Relaxed structures from a DFT study of these cases:
- WF6 adsorbed on a full inhibitor layer of acetic acid (bound by AcOH + OH* → C2H3O2* + H2O; 5.4 per nm²) on amorphous Al2O3 with 7.2 OH per nm²
- the reaction [C2H3O2]* + WF6 → F* + [C2H3O2]WF5* at a full inhibitor layer of acetic acid (bound by AcOH + OH* → C2H3O2* + H2O; 5.4 per nm²) on amorphous Al2O3 with 7.2 OH per nm²
- the reaction WF6 → WF5* + F* at a full inhibitor layer of acetic acid (bound by AcOH + OH* → C2H3O2* + H2O; 5.4 per nm²) on amorphous Al2O3 with 7.2 OH per nm²
- the reaction O-H* + WF6 → O-WF5* + HF at a full inhibitor layer of acetic acid (bound by AcOH + OH* → C2H3O2* + H2O; 5.4 per nm²) on amorphous Al2O3 with 7.2 OH per nm²
- WF6 adsorbed on a full inhibitor layer of acetic acid (bound by AcOH + OH* → C2H3O2* + H2O; 5.4 per nm²), less one molecule per cell, on amorphous Al2O3 with 7.2 OH per nm²
- the reaction [C2H3O2]* + WF6 → F* + [C2H3O2]WF5* at a full inhibitor layer of acetic acid (bound by AcOH + OH* → C2H3O2* + H2O; 5.4 per nm²), less one molecule per cell, on amorphous Al2O3 with 7.2 OH per nm²
- the reaction O-H* + WF6 → O-WF5* + HF at a full inhibitor layer of acetic acid (bound by AcOH + OH* → C2H3O2* + H2O; 5.4 per nm²), less one molecule per cell, on amorphous Al2O3 with 7.2 OH per nm²
- the reaction WF6 → WF5* + F* at a full inhibitor layer of acetic acid (bound by AcOH + OH* → C2H3O2* + H2O; 5.4 per nm²), less one molecule per cell, on amorphous Al2O3 with 7.2 OH per nm²

They can include metastable forms and reference structures, such as a clean host or a free molecule. Learned potentials proposed many of the starting structures, and made any amorphous part.

A slab (Al36C10F6H24O66W), relaxed in r2SCAN+rVV10 with the first 52 atoms held:
143
Lattice="10.3634 0 0 -0.0736 10.699 0 0 0 27.5" pbc="T T F"
H 0.559 4.656 6
H 9.607 0.713 6.199
H 5.632 10.403 6.731
O 0.467 5.129 6.829
O 9.748 10.666 6.761
H 9.216 6.821 7.071
O 5.081 10.394 7.52
H 5.85 3.325 7.611
H 1.074 0.032 7.696
O 8.667 6.339 7.703
O 9.895 2.857 7.856
O 7.309 9.059 7.923
O 7.394 1.112 8.008
O 5.21 2.731 8.013
O 2.407 3.369 8.13
Al 9.449 4.684 8.081
Al 1.776 5.05 8.104
O 2.843 6.349 8.106
Al 8.641 10.293 8.097
O 1.708 0.529 8.281
Al 1.059 2.227 8.485
Al 5.694 1.061 8.626
O 7.882 4.029 8.639
O 9.609 8.793 8.656
Al 8.473 2.212 8.85
Al 5.698 9.097 8.78
Al 8.071 7.672 8.858
O 3.776 9.044 9.201
Al 3.864 3.176 9.336
O 0.419 4.942 9.326
O 9.387 0.712 9.424
Al 3.141 7.388 9.432
O 4.031 1.361 9.509
O 6.329 7.542 9.528
Al 2.936 10.63 9.5
O 5.972 10.427 9.972
Al 6.879 4.149 10.114
O 0.801 2.328 10.245
O 5.134 4.168 10.174
Al 10.305 8.272 10.16
O 1.593 7.613 10.329
O 9.011 7.104 10.36
O 7.605 2.534 10.503
O 2.728 4.054 10.619
Al 0.226 0.58 10.739
O 4.096 6.629 10.674
Al 0.954 4.024 10.781
O 1.936 10.629 10.955
O 7.274 5.504 11.122
Al 5.875 6.843 11.183
O 9.971 9.604 11.252
Al 4.009 4.947 11.604
Al 8.89 5.902 11.669
Al 5.885 10.178 11.653
O 10.033 4.526 11.896
Al 8.05 1.866 12.089
Al 2 7.287 12.106
O 6.42 8.513 12.113
O 9.728 1.262 12.226
O 6.844 0.677 12.556
O 2.451 5.642 12.561
O 5.264 5.945 12.616
O 0.344 7.486 12.743
Al 2.573 10.435 12.672
O 4.432 10.554 12.661
O 4.512 3.605 12.801
Al 10.06 9.116 12.914
O 2.874 8.576 13.029
O 7.725 3.214 13.172
O 2.351 1.433 13.315
O 8.595 5.933 13.411
O 0.865 10.23 13.577
Al 0.388 1.29 13.73
Al 6.081 3.436 13.747
Al 9.456 4.304 13.781
Al 6.98 8.587 13.84
Al 3.552 2.566 13.854
O 8.753 8.552 13.953
Al 5.525 0.358 14.108
O 0.176 2.949 14.204
Al 2.151 5.356 14.293
Al 5.144 6.101 14.334
Al 9.706 6.929 14.445
O 5.178 2.016 14.506
O 0.459 5.53 14.593
O 5.561 7.799 14.557
Al 3.752 8.293 14.593
O 6.84 10.139 14.734
O 3.46 6.471 14.83
O 2.746 3.773 14.878
O 6.135 4.777 14.925
H 1.296 10.452 15.065
O 9.478 0.973 15.163
O 4.22 10.024 15.256
O 0.619 8.013 15.443
O 8.711 4.036 15.495
H 2.089 3.452 15.587
F 1.624 0.358 15.778
Al 8.145 10.655 15.814
Al 9.785 2.663 15.9
O 8.523 6.669 15.898
Al 7.508 5.176 16.061
O 2.609 8.602 16.084
H 8.305 7.511 16.347
C 1.457 8.017 16.353
O 1.02 3.05 16.664
O 8.514 9.213 16.807
F 4 1.141 16.88
O 7.328 1.021 16.962
O 6.007 6.373 16.992
F 5.735 9.429 17.094
W 3.966 10.004 17.203
O 8.953 2.411 17.554
H 0.268 6.913 17.693
C 1.25 7.376 17.663
C 7.886 1.807 17.811
C 1.578 3.299 17.848
O 7.061 4.646 17.768
H 2.024 6.614 17.803
C 6.127 5.534 17.919
O 2.389 4.202 17.957
F 2.317 10.264 18.023
C 8.782 9.344 18.108
F 3.89 8.413 18.214
H 8.531 7.244 18.546
H 1.375 8.113 18.458
O 9.35 10.318 18.555
H 0.87 1.431 18.664
F 4.74 0.002 18.789
H 4.362 4.904 18.848
H 6.157 2.088 18.995
C 1.178 2.42 18.993
C 8.268 8.219 18.96
H 7.176 8.279 18.961
C 7.23 1.967 19.132
C 5.244 5.503 19.107
H 4.899 6.508 19.342
H 0.326 2.878 19.499
H 7.384 1.038 19.687
H 2.005 2.358 19.699
H 7.659 2.803 19.674
H 5.746 5.037 19.952
H 8.648 8.312 19.974

A slab (Al36C10F5H23O66W), relaxed in r2SCAN+rVV10 with the first 52 atoms held:
141
Lattice="10.3634 0 0 -0.0736 10.699 0 0 0 27.5" pbc="T T F"
H 0.559 4.656 6
H 9.607 0.713 6.199
H 5.632 10.403 6.731
O 0.467 5.129 6.829
O 9.748 10.666 6.761
H 9.216 6.821 7.071
O 5.081 10.394 7.52
H 5.85 3.325 7.611
H 1.074 0.032 7.696
O 8.667 6.339 7.703
O 9.895 2.857 7.856
O 7.309 9.059 7.923
O 7.394 1.112 8.008
O 5.21 2.731 8.013
O 2.407 3.369 8.13
Al 9.449 4.684 8.081
Al 1.776 5.05 8.104
O 2.843 6.349 8.106
Al 8.641 10.293 8.097
O 1.708 0.529 8.281
Al 1.059 2.227 8.485
Al 5.694 1.061 8.626
O 7.882 4.029 8.639
O 9.609 8.793 8.656
Al 8.473 2.212 8.85
Al 5.698 9.097 8.78
Al 8.071 7.672 8.858
O 3.776 9.044 9.201
Al 3.864 3.176 9.336
O 0.419 4.942 9.326
O 9.387 0.712 9.424
Al 3.141 7.388 9.432
O 4.031 1.361 9.509
O 6.329 7.542 9.528
Al 2.936 10.63 9.5
O 5.972 10.427 9.972
Al 6.879 4.149 10.114
O 0.801 2.328 10.245
O 5.134 4.168 10.174
Al 10.305 8.272 10.16
O 1.593 7.613 10.329
O 9.011 7.104 10.36
O 7.605 2.534 10.503
O 2.728 4.054 10.619
Al 0.226 0.58 10.739
O 4.096 6.629 10.674
Al 0.954 4.024 10.781
O 1.936 10.629 10.955
O 7.274 5.504 11.122
Al 5.875 6.843 11.183
O 9.971 9.604 11.252
Al 4.009 4.947 11.604
Al 5.893 10.154 11.633
Al 8.891 5.902 11.666
O 10.036 4.527 11.902
Al 8.075 1.88 12.083
Al 1.997 7.316 12.108
O 6.418 8.503 12.121
O 9.739 1.272 12.236
O 6.89 0.647 12.542
O 2.442 5.666 12.545
O 5.277 5.945 12.621
O 4.454 10.592 12.609
Al 2.566 10.458 12.701
O 0.338 7.502 12.757
O 4.465 3.634 12.862
Al 10.069 9.146 12.924
O 2.89 8.589 13.029
O 7.728 3.236 13.153
O 2.378 1.448 13.394
O 8.588 5.939 13.407
O 0.882 10.249 13.539
Al 6.087 3.517 13.715
Al 0.421 1.258 13.751
Al 9.462 4.303 13.784
Al 6.962 8.602 13.85
Al 5.623 0.45 13.969
Al 3.572 2.566 14.006
O 8.739 8.582 13.962
O 0.157 2.925 14.226
Al 2.136 5.385 14.266
Al 5.122 6.134 14.333
Al 9.701 6.943 14.423
O 5.297 2.064 14.483
O 0.444 5.533 14.587
O 5.528 7.839 14.576
Al 3.727 8.314 14.614
O 3.44 6.492 14.823
O 6.786 10.148 14.768
O 2.726 3.843 14.916
O 6.133 4.829 14.93
O 4.062 10.165 15.107
O 9.511 0.937 15.221
O 0.626 8.03 15.414
O 8.695 4.031 15.496
H 2.08 3.531 15.62
Al 8.136 10.636 15.821
Al 9.758 2.653 15.907
O 8.529 6.672 15.895
F 3.367 1.62 16.02
Al 7.511 5.187 16.057
O 2.629 8.571 16.134
H 8.299 7.511 16.345
C 1.449 7.993 16.327
F 1.63 0.09 16.377
O 0.966 3.059 16.709
O 8.419 9.178 16.829
W 3.36 10.561 16.804
O 7.304 0.963 16.998
O 6.005 6.428 17.027
F 4.744 9.425 17.359
O 8.902 2.4 17.56
H 0.291 6.753 17.587
C 1.239 7.283 17.604
H 2.057 6.57 17.749
C 7.852 1.774 17.829
O 7.029 4.659 17.757
C 1.525 3.23 17.9
C 6.108 5.557 17.92
F 4.252 0.982 18.028
O 2.326 4.131 18.08
C 8.742 9.298 18.117
F 2.535 9.879 18.348
H 1.284 8.005 18.422
O 9.336 10.264 18.55
H 0.836 1.291 18.587
H 8.58 7.199 18.571
H 4.352 4.872 18.842
H 6.133 2.086 19.018
C 1.157 2.253 18.981
H 7.172 8.168 18.966
C 8.265 8.162 18.976
C 5.213 5.499 19.102
C 7.202 1.938 19.155
H 4.84 6.494 19.338
H 0.314 2.661 19.543
H 7.341 1.006 19.708
H 1.999 2.14 19.661
H 7.646 2.766 19.698
H 5.72 5.052 19.954
H 8.634 8.279 19.991

A slab (Al36C10H24O66), relaxed in r2SCAN+rVV10 with the first 52 atoms held:
136
Lattice="10.3634 0 0 -0.0736 10.699 0 0 0 27.5" pbc="T T F"
H 0.559 4.656 6
H 9.607 0.713 6.199
H 5.632 10.403 6.731
O 0.467 5.129 6.829
O 9.748 10.666 6.761
H 9.216 6.821 7.071
O 5.081 10.394 7.52
H 5.85 3.325 7.611
H 1.074 0.032 7.696
O 8.667 6.339 7.703
O 9.895 2.857 7.856
O 7.309 9.059 7.923
O 7.394 1.112 8.008
O 5.21 2.731 8.013
O 2.407 3.369 8.13
Al 9.449 4.684 8.081
Al 1.776 5.05 8.104
O 2.843 6.349 8.106
Al 8.641 10.293 8.097
O 1.708 0.529 8.281
Al 1.059 2.227 8.485
Al 5.694 1.061 8.626
O 7.882 4.029 8.639
O 9.609 8.793 8.656
Al 8.473 2.212 8.85
Al 5.698 9.097 8.78
Al 8.071 7.672 8.858
O 3.776 9.044 9.201
Al 3.864 3.176 9.336
O 0.419 4.942 9.326
O 9.387 0.712 9.424
Al 3.141 7.388 9.432
O 4.031 1.361 9.509
O 6.329 7.542 9.528
Al 2.936 10.63 9.5
O 5.972 10.427 9.972
Al 6.879 4.149 10.114
O 0.801 2.328 10.245
O 5.134 4.168 10.174
Al 10.305 8.272 10.16
O 1.593 7.613 10.329
O 9.011 7.104 10.36
O 7.605 2.534 10.503
O 2.728 4.054 10.619
Al 0.226 0.58 10.739
O 4.096 6.629 10.674
Al 0.954 4.024 10.781
O 1.936 10.629 10.955
O 7.274 5.504 11.122
Al 5.875 6.843 11.183
O 9.971 9.604 11.252
Al 4.009 4.947 11.604
Al 5.892 10.172 11.639
Al 8.894 5.905 11.676
O 10.04 4.51 11.927
Al 8.073 1.853 12.104
Al 1.974 7.305 12.101
O 6.374 8.49 12.129
O 9.76 1.27 12.287
O 2.431 5.661 12.543
O 4.415 10.592 12.524
O 6.85 0.666 12.573
O 5.271 5.946 12.617
O 0.295 7.475 12.734
Al 2.563 10.403 12.673
O 4.53 3.629 12.799
Al 10.045 9.137 12.921
O 2.875 8.534 13.034
O 2.348 1.439 13.226
O 7.722 3.203 13.208
O 8.566 5.909 13.419
O 0.893 10.186 13.56
Al 3.521 2.575 13.772
Al 6.07 3.456 13.763
Al 9.467 4.291 13.79
Al 0.478 1.181 13.864
Al 6.904 8.547 13.852
O 8.689 8.587 13.933
Al 5.441 0.367 14.028
O 0.19 2.893 14.344
Al 2.105 5.393 14.262
Al 5.078 6.118 14.307
Al 9.657 6.955 14.424
O 5.128 2.033 14.51
O 0.405 5.516 14.589
H 1.53 3.323 14.674
O 2.508 3.713 14.704
O 5.485 7.79 14.651
Al 3.634 8.324 14.689
O 6.684 10.083 14.742
O 3.418 6.421 14.867
O 6.083 4.818 14.973
O 4.019 10.129 14.978
O 9.326 0.912 15.17
H 3.297 10.594 15.443
O 8.692 4.009 15.504
O 0.451 8.002 15.46
O 1.738 0.979 15.733
O 8.318 6.727 15.805
Al 8.023 10.55 15.773
Al 9.58 2.539 15.943
Al 7.519 5.151 16.021
O 2.498 8.474 16.136
H 8.272 7.475 16.432
C 1.332 8.023 16.353
C 1.624 1.63 16.796
O 8.37 9.189 16.903
O 7.09 0.804 16.965
O 0.68 2.464 17.015
O 8.505 2.428 17.501
H 3.492 0.896 17.575
O 6.769 5.09 17.633
C 7.496 1.733 17.738
C 1.04 7.521 17.73
H 0.131 6.924 17.757
C 2.614 1.449 17.905
H 1.888 6.934 18.079
C 8.88 9.544 18.08
O 9.615 10.506 18.203
H 2.898 2.423 18.304
H 0.945 8.381 18.398
O 8.725 5.478 18.636
H 2.114 0.899 18.705
H 5.866 2.671 18.669
C 7.517 5.31 18.695
C 6.685 2.008 18.96
H 8.73 7.654 19.082
C 8.434 8.694 19.232
H 6.254 1.087 19.347
H 7.343 8.716 19.279
H 7.29 2.51 19.71
H 5.845 4.803 19.967
C 6.756 5.397 19.99
H 6.466 6.44 20.14
H 8.857 9.07 20.159
H 7.395 5.105 20.82

A slab (Al36C10F6H24O66W), relaxed in r2SCAN+rVV10 with the first 52 atoms held:
143
Lattice="10.3634 0 0 -0.0736 10.699 0 0 0 27.5" pbc="T T F"
H 0.559 4.656 6
H 9.607 0.713 6.199
H 5.632 10.403 6.731
O 0.467 5.129 6.829
O 9.748 10.666 6.761
H 9.216 6.821 7.071
O 5.081 10.394 7.52
H 5.85 3.325 7.611
H 1.074 0.032 7.696
O 8.667 6.339 7.703
O 9.895 2.857 7.856
O 7.309 9.059 7.923
O 7.394 1.112 8.008
O 5.21 2.731 8.013
O 2.407 3.369 8.13
Al 9.449 4.684 8.081
Al 1.776 5.05 8.104
O 2.843 6.349 8.106
Al 8.641 10.293 8.097
O 1.708 0.529 8.281
Al 1.059 2.227 8.485
Al 5.694 1.061 8.626
O 7.882 4.029 8.639
O 9.609 8.793 8.656
Al 8.473 2.212 8.85
Al 5.698 9.097 8.78
Al 8.071 7.672 8.858
O 3.776 9.044 9.201
Al 3.864 3.176 9.336
O 0.419 4.942 9.326
O 9.387 0.712 9.424
Al 3.141 7.388 9.432
O 4.031 1.361 9.509
O 6.329 7.542 9.528
Al 2.936 10.63 9.5
O 5.972 10.427 9.972
Al 6.879 4.149 10.114
O 0.801 2.328 10.245
O 5.134 4.168 10.174
Al 10.305 8.272 10.16
O 1.593 7.613 10.329
O 9.011 7.104 10.36
O 7.605 2.534 10.503
O 2.728 4.054 10.619
Al 0.226 0.58 10.739
O 4.096 6.629 10.674
Al 0.954 4.024 10.781
O 1.936 10.629 10.955
O 7.274 5.504 11.122
Al 5.875 6.843 11.183
O 9.971 9.604 11.252
Al 4.009 4.947 11.604
Al 5.9 10.185 11.632
Al 8.877 5.884 11.67
O 10.022 4.513 11.91
Al 8.12 1.854 12.111
Al 2.068 7.225 12.089
O 6.397 8.505 12.132
O 9.793 1.23 12.312
O 4.442 10.616 12.537
O 6.897 0.643 12.562
O 5.311 5.971 12.595
Al 2.597 10.47 12.623
O 2.538 5.658 12.702
O 4.601 3.612 12.772
O 0.426 7.537 12.762
O 2.898 8.598 12.9
Al 10.167 9.201 12.906
O 2.37 1.489 13.155
O 7.758 3.193 13.223
O 8.59 5.993 13.431
O 1 10.2 13.608
Al 7.132 8.594 13.749
Al 3.566 2.578 13.75
Al 6.098 3.401 13.774
Al 9.504 4.308 13.826
Al 0.578 1.199 13.937
O 8.86 8.611 13.927
Al 5.53 0.334 14.012
Al 5.209 6.129 14.27
Al 9.861 6.972 14.263
O 0.134 2.87 14.355
O 5.157 1.976 14.479
O 0.422 5.492 14.476
Al 3.342 8.403 14.59
H 1.642 3.357 14.687
O 2.593 3.703 14.706
Al 2.187 5.469 14.725
O 6.792 10.063 14.715
O 3.646 6.679 14.8
O 6.124 7.557 14.751
O 6.094 4.772 14.95
O 4.229 9.929 14.964
O 9.386 0.798 15.279
O 1.745 1.115 15.641
O 8.701 4.021 15.561
H 5.987 7.802 15.725
O 0.228 7.863 15.728
Al 8.091 10.397 15.832
O 2.262 8.682 15.942
H 4.175 10.096 15.927
Al 9.553 2.498 15.952
Al 7.42 5 16.134
O 8.185 6.689 16.164
F 2.069 5.654 16.431
C 1.12 8.429 16.405
C 1.687 1.818 16.683
O 8.322 8.829 16.72
O 0.655 2.499 17.005
C 8.32 7.615 17.05
H 3.773 1.607 17.147
O 7.33 0.483 17.202
O 5.746 3.054 17.235
O 5.613 7.893 17.206
O 8.548 2.307 17.534
C 2.843 1.919 17.61
O 6.674 5.005 17.731
F 4.249 9.976 17.698
C 0.879 8.868 17.809
C 7.71 1.464 17.928
H 2.912 2.957 17.929
H 10.284 9.374 17.901
C 5.813 4.027 17.97
H 1.69 9.514 18.134
H 0.873 7.983 18.447
H 2.66 1.304 18.495
H 9.357 6.534 18.525
C 8.516 7.23 18.468
F 3.339 7.495 18.517
W 4.906 8.478 18.694
H 7.635 6.677 18.797
H 4.141 4.913 18.905
H 8.671 8.098 19.1
C 4.954 4.231 19.177
F 6.433 9.401 19.249
H 6.136 1.269 19.341
C 7.187 1.546 19.318
H 4.527 3.287 19.505
H 7.356 2.537 19.731
H 7.724 0.811 19.923
F 5.491 7.147 19.858
H 5.514 4.709 19.977
F 3.991 9.415 20.085

A slab (Al36C10H24O66), relaxed in r2SCAN+rVV10 with the first 52 atoms held:
136
Lattice="10.3634 0 0 -0.0736 10.699 0 0 0 27.5" pbc="T T F"
H 0.559 4.656 6
H 9.607 0.713 6.199
H 5.632 10.403 6.731
O 0.467 5.129 6.829
O 9.748 10.666 6.761
H 9.216 6.821 7.071
O 5.081 10.394 7.52
H 5.85 3.325 7.611
H 1.074 0.032 7.696
O 8.667 6.339 7.703
O 9.895 2.857 7.856
O 7.309 9.059 7.923
O 7.394 1.112 8.008
O 5.21 2.731 8.013
O 2.407 3.369 8.13
Al 9.449 4.684 8.081
Al 1.776 5.05 8.104
O 2.843 6.349 8.106
Al 8.641 10.293 8.097
O 1.708 0.529 8.281
Al 1.059 2.227 8.485
Al 5.694 1.061 8.626
O 7.882 4.029 8.639
O 9.609 8.793 8.656
Al 8.473 2.212 8.85
Al 5.698 9.097 8.78
Al 8.071 7.672 8.858
O 3.776 9.044 9.201
Al 3.864 3.176 9.336
O 0.419 4.942 9.326
O 9.387 0.712 9.424
Al 3.141 7.388 9.432
O 4.031 1.361 9.509
O 6.329 7.542 9.528
Al 2.936 10.63 9.5
O 5.972 10.427 9.972
Al 6.879 4.149 10.114
O 0.801 2.328 10.245
O 5.134 4.168 10.174
Al 10.305 8.272 10.16
O 1.593 7.613 10.329
O 9.011 7.104 10.36
O 7.605 2.534 10.503
O 2.728 4.054 10.619
Al 0.226 0.58 10.739
O 4.096 6.629 10.674
Al 0.954 4.024 10.781
O 1.936 10.629 10.955
O 7.274 5.504 11.122
Al 5.875 6.843 11.183
O 9.971 9.604 11.252
Al 4.009 4.947 11.604
Al 5.892 10.172 11.639
Al 8.894 5.905 11.675
O 10.04 4.509 11.927
Al 8.073 1.853 12.104
Al 1.974 7.305 12.102
O 6.374 8.49 12.129
O 9.76 1.27 12.287
O 2.432 5.66 12.543
O 4.415 10.593 12.525
O 6.85 0.666 12.574
O 5.271 5.946 12.617
O 0.295 7.474 12.733
Al 2.564 10.403 12.673
O 4.532 3.628 12.797
Al 10.046 9.136 12.921
O 2.876 8.534 13.035
O 2.348 1.439 13.227
O 7.723 3.203 13.209
O 8.566 5.907 13.419
O 0.894 10.187 13.56
Al 3.522 2.574 13.771
Al 6.07 3.456 13.763
Al 9.465 4.288 13.789
Al 0.477 1.182 13.862
Al 6.904 8.549 13.852
O 8.688 8.585 13.931
Al 5.443 0.367 14.029
O 0.191 2.894 14.343
Al 2.105 5.392 14.261
Al 5.079 6.119 14.307
Al 9.657 6.954 14.422
O 5.129 2.033 14.51
O 0.406 5.515 14.589
H 1.533 3.323 14.674
O 2.511 3.713 14.704
O 5.485 7.792 14.651
Al 3.634 8.326 14.691
O 6.687 10.085 14.745
O 3.419 6.421 14.867
O 6.083 4.819 14.972
O 4.02 10.13 14.98
O 9.33 0.914 15.172
H 3.299 10.596 15.444
O 8.693 4.008 15.505
O 0.452 8.007 15.45
O 1.743 0.981 15.737
O 8.32 6.726 15.807
Al 8.026 10.552 15.777
Al 9.587 2.541 15.944
Al 7.518 5.15 16.022
O 2.496 8.47 16.14
C 1.332 8.007 16.345
H 8.271 7.477 16.43
C 1.631 1.636 16.799
O 8.379 9.19 16.902
O 7.098 0.805 16.971
O 0.689 2.474 17.014
O 8.518 2.425 17.508
H 3.493 0.894 17.584
O 6.765 5.088 17.631
C 7.506 1.734 17.744
H 0.113 6.896 17.724
C 1.042 7.461 17.705
C 2.621 1.459 17.908
H 1.872 6.823 18.01
C 8.904 9.537 18.076
O 9.645 10.496 18.195
H 2.914 2.436 18.295
H 0.996 8.292 18.412
O 8.715 5.468 18.647
H 2.116 0.924 18.716
H 5.841 2.62 18.667
C 7.506 5.31 18.697
C 6.696 2.008 18.967
H 8.735 7.641 19.065
C 8.465 8.686 19.228
H 7.375 8.729 19.294
H 6.314 1.078 19.383
H 7.284 2.556 19.697
H 5.828 4.808 19.962
C 6.732 5.413 19.984
H 6.428 6.456 20.107
H 8.91 9.045 20.152
H 7.366 5.146 20.827

A slab (Al36C10H24O66), relaxed in r2SCAN+rVV10 with the first 52 atoms held:
136
Lattice="10.3634 0 0 -0.0736 10.699 0 0 0 27.5" pbc="T T F"
H 0.559 4.656 6
H 9.607 0.713 6.199
H 5.632 10.403 6.731
O 0.467 5.129 6.829
O 9.748 10.666 6.761
H 9.216 6.821 7.071
O 5.081 10.394 7.52
H 5.85 3.325 7.611
H 1.074 0.032 7.696
O 8.667 6.339 7.703
O 9.895 2.857 7.856
O 7.309 9.059 7.923
O 7.394 1.112 8.008
O 5.21 2.731 8.013
O 2.407 3.369 8.13
Al 9.449 4.684 8.081
Al 1.776 5.05 8.104
O 2.843 6.349 8.106
Al 8.641 10.293 8.097
O 1.708 0.529 8.281
Al 1.059 2.227 8.485
Al 5.694 1.061 8.626
O 7.882 4.029 8.639
O 9.609 8.793 8.656
Al 8.473 2.212 8.85
Al 5.698 9.097 8.78
Al 8.071 7.672 8.858
O 3.776 9.044 9.201
Al 3.864 3.176 9.336
O 0.419 4.942 9.326
O 9.387 0.712 9.424
Al 3.141 7.388 9.432
O 4.031 1.361 9.509
O 6.329 7.542 9.528
Al 2.936 10.63 9.5
O 5.972 10.427 9.972
Al 6.879 4.149 10.114
O 0.801 2.328 10.245
O 5.134 4.168 10.174
Al 10.305 8.272 10.16
O 1.593 7.613 10.329
O 9.011 7.104 10.36
O 7.605 2.534 10.503
O 2.728 4.054 10.619
Al 0.226 0.58 10.739
O 4.096 6.629 10.674
Al 0.954 4.024 10.781
O 1.936 10.629 10.955
O 7.274 5.504 11.122
Al 5.875 6.843 11.183
O 9.971 9.604 11.252
Al 4.009 4.947 11.604
Al 5.883 10.179 11.634
Al 8.896 5.905 11.684
O 10.038 4.503 11.928
Al 8.069 1.853 12.097
Al 1.975 7.304 12.099
O 6.385 8.505 12.111
O 9.752 1.267 12.285
O 2.43 5.661 12.537
O 4.408 10.599 12.52
O 6.841 0.675 12.563
O 5.268 5.947 12.629
O 0.291 7.461 12.728
Al 2.559 10.396 12.674
O 4.533 3.608 12.766
Al 10.04 9.119 12.923
O 2.868 8.539 13.031
O 2.331 1.433 13.224
O 7.731 3.196 13.21
O 8.569 5.89 13.432
O 0.881 10.18 13.567
Al 3.518 2.569 13.749
Al 6.066 3.451 13.737
Al 0.466 1.176 13.835
Al 9.461 4.272 13.794
Al 6.903 8.589 13.834
O 8.683 8.557 13.94
Al 5.435 0.378 14.024
O 0.203 2.88 14.338
Al 2.117 5.403 14.257
Al 5.101 6.139 14.335
Al 9.664 6.932 14.438
O 5.118 2.04 14.502
H 1.536 3.328 14.638
O 0.415 5.5 14.595
O 5.483 7.832 14.598
O 2.517 3.717 14.677
Al 3.646 8.332 14.684
O 6.699 10.126 14.737
O 6.091 4.795 14.945
O 3.425 6.433 14.86
O 4.021 10.141 14.968
O 9.381 0.894 15.224
O 0.466 8.001 15.444
O 8.707 3.979 15.525
H 3.324 10.618 15.461
O 1.854 1.024 15.794
Al 8.004 10.599 15.807
O 8.404 6.656 15.881
Al 9.649 2.537 15.967
Al 7.506 5.121 16.009
O 2.507 8.491 16.132
C 1.332 8.074 16.348
H 8.191 7.487 16.352
C 1.807 1.824 16.752
O 8.258 9.159 16.862
O 7.12 0.914 16.975
O 0.801 2.581 16.989
H 3.602 2.796 17.243
O 5.594 6.503 17.18
O 8.677 2.381 17.573
H 3.602 1.077 17.663
C 2.996 1.981 17.655
O 6.954 4.833 17.698
C 7.623 1.753 17.802
H 0.204 6.932 17.752
C 0.995 7.68 17.751
C 5.973 5.653 17.982
C 8.525 9.299 18.153
H 1.886 7.307 18.252
H 0.649 8.568 18.287
H 8.342 7.198 18.599
O 9.087 10.278 18.606
H 2.682 2.256 18.66
H 5.832 1.967 18.923
H 6.946 8.178 19.003
C 8.039 8.162 19.009
C 6.907 1.953 19.093
C 5.359 5.481 19.34
H 4.851 4.515 19.382
H 4.645 6.275 19.538
H 7.241 2.865 19.577
H 7.138 1.093 19.727
H 8.408 8.273 20.025
H 6.139 5.467 20.103
